Relaxed structures from a DFT study of the aqueous cleavage of the Si-Si bond of SiF3-SiH3 (a cluster model of silicon) by OH⁻; 3 further explicit waters

They can include metastable forms and fragments. Learned potentials proposed many of the starting structures.

The reactants' complex (3 F, 10 H, 4 O and 2 Si atoms, charge -1, singlet), relaxed in B3LYP-D4 in a continuum of water:
19
pbc="F F F"
F 0.432 1.158 -3.918
Si 0.743 0.686 -2.396
F 2.176 -0.017 -2.587
F 0.999 2.103 -1.685
Si -1.051 -0.623 -1.699
O -0.119 2.008 1.535
O 0.112 -1.643 1.729
O -1.379 0.076 2.812
O 1.361 -0.007 0.051
H -1.602 -0.059 -0.449
H -0.56 -2.004 -1.496
H -2.082 -0.607 -2.766
H 0.486 1.491 0.971
H -0.533 -0.952 2.205
H 0.677 -2 2.43
H -0.644 1.294 2.026
H -2.284 -0.048 2.491
H 2.314 -0.177 0.071
H 0.953 -0.68 0.675

The products' complex (3 F, 10 H, 4 O and 2 Si atoms, charge -1, singlet), relaxed in B3LYP-D4 in a continuum of water:
19
pbc="F F F"
F 2.615 -0.895 0.005
Si 1.923 0.581 -0.441
F 3.397 1.113 -0.937
F 1.254 2.09 -0.913
Si -2.487 1.05 0.04
O 0.947 -0.232 -1.538
O -0.524 -2.32 -0.485
O -0.09 -1.333 2.129
O 1.466 0.83 1.151
H -2.956 -0.23 0.622
H -1.488 1.673 0.94
H -3.643 1.968 -0.12
H 0.338 0.346 -2.022
H -0.051 -3.148 -0.656
H 0.468 -0.567 1.88
H 0.972 1.652 1.288
H -0.288 -1.757 1.266
H 0.02 -1.623 -0.921
H -1.875 0.801 -1.287

An intermediate (3 F, 10 H, 4 O and 2 Si atoms, charge -1, singlet), relaxed in B3LYP-D4 in a continuum of water:
19
pbc="F F F"
F -0.441 1.793 2.002
Si -0.491 0.096 1.745
F -0.536 -1.644 1.52
F -1.007 -0.129 3.295
Si -2.045 0.444 0.02
O 1.18 0.097 1.537
O 2.038 1.522 -0.658
O 0.913 -0.295 -2.392
O 0.555 -2.619 -0.882
H -1.537 1.458 -0.946
H -2.401 -0.774 -0.757
H -3.313 0.993 0.584
H 1.557 -0.782 1.376
H 1.759 1.096 0.187
H 1.603 2.389 -0.658
H 1.284 0.413 -1.809
H 0.076 0.065 -2.721
H 0.657 -1.788 -1.401
H 0.15 -2.334 -0.041

An intermediate (3 F, 10 H, 4 O and 2 Si atoms, charge -1, singlet), relaxed in B3LYP-D4 in a continuum of water:
19
pbc="F F F"
F 0.937 -0.257 2.631
Si -0.494 -0.09 1.85
F -1.342 -0.41 3.289
F -1.006 -1.499 1.185
Si -1.671 1.925 1.602
O 0.516 0.246 0.33
O -0.618 0.279 -1.957
O 2.169 -1.505 -0.511
O 1.058 -1.422 -2.77
H -1.288 2.838 2.714
H -1.405 2.624 0.318
H -3.133 1.674 1.707
H 0.004 0.359 -0.558
H -0.487 1.093 -2.466
H 1.251 -0.44 0.088
H 3.08 -1.193 -0.617
H 1.748 -1.524 -1.481
H 0.633 -2.264 -2.989
H 0.046 -0.434 -2.364

An intermediate (3 F, 10 H, 4 O and 2 Si atoms, charge -1, singlet), relaxed in B3LYP-D4 in a continuum of water:
19
pbc="F F F"
F -0.62 -1.996 2.193
Si 0.474 -0.849 2.334
F 1.144 -1.076 3.76
F 1.603 -1.204 1.266
Si -1.667 -1.386 -1.297
O -0.087 0.621 2.235
O 1.2 2.598 -1.175
O 1.482 -0.092 -1.613
O -1.022 1.63 0.126
H -1.147 -2.804 -1.096
H -2.927 -1.517 -0.45
H -2.318 -1.6 -2.659
H -0.477 1.054 1.369
H -0.263 2.09 -0.316
H 1.43 1.653 -1.358
H 0.53 -0.349 -1.48
H -1.158 0.807 -0.422
H 1.885 2.912 -0.565
H 1.936 -0.493 -0.855
